Relaxed crystal structures

MgGeP2 (I-42d), relaxed in r2SCAN+rVV10:
{"group": "I-42d", "cell": {"a": 5.757, "c": 10.564}, "sites": [["Mg", "4a", 0, 0, 0], ["Ge", "4b", 0, 0, 0.5], ["P", "8d", 0.2803, 0.25, 0.125]]}

CdGeN2 (I-42d), relaxed in r2SCAN+rVV10:
{"group": "I-42d", "cell": {"a": 4.911, "c": 8.583}, "sites": [["Cd", "4a", 0, 0, 0], ["Ge", "4b", 0, 0, 0.5], ["N", "8d", 0.3182, 0.25, 0.125]]}

SnGeN2 (I-42d), relaxed in r2SCAN+rVV10:
{"group": "I-42d", "cell": {"a": 5.52, "c": 7.485}, "sites": [["Sn", "4a", 0, 0, 0], ["Ge", "4b", 0, 0, 0.5], ["N", "8d", 0.3491, 0.25, 0.125]]}

ZnGeP2 (I-42d), relaxed in r2SCAN+rVV10:
{"group": "I-42d", "cell": {"a": 5.43, "c": 10.696}, "sites": [["Zn", "4a", 0, 0, 0], ["Ge", "4b", 0, 0, 0.5], ["P", "8d", 0.2538, 0.25, 0.125]]}

CaGeP2 (I-42d), relaxed in r2SCAN+rVV10:
{"group": "I-42d", "cell": {"a": 6.68, "c": 8.126}, "sites": [["Ca", "4a", 0, 0, 0], ["Ge", "4b", 0, 0, 0.5], ["P", "8d", 0.3175, 0.25, 0.125]]}

CdGeN2 (P41212), relaxed in r2SCAN+rVV10:
{"group": "P4_12_12", "cell": {"a": 5.553, "c": 6.931}, "sites": [["Cd", "4a", 0.8025, 0.8025, 0], ["Ge", "4a", 0.1896, 0.1896, 0], ["N", "8b", 0.3561, 0.283, 0.7834]]}
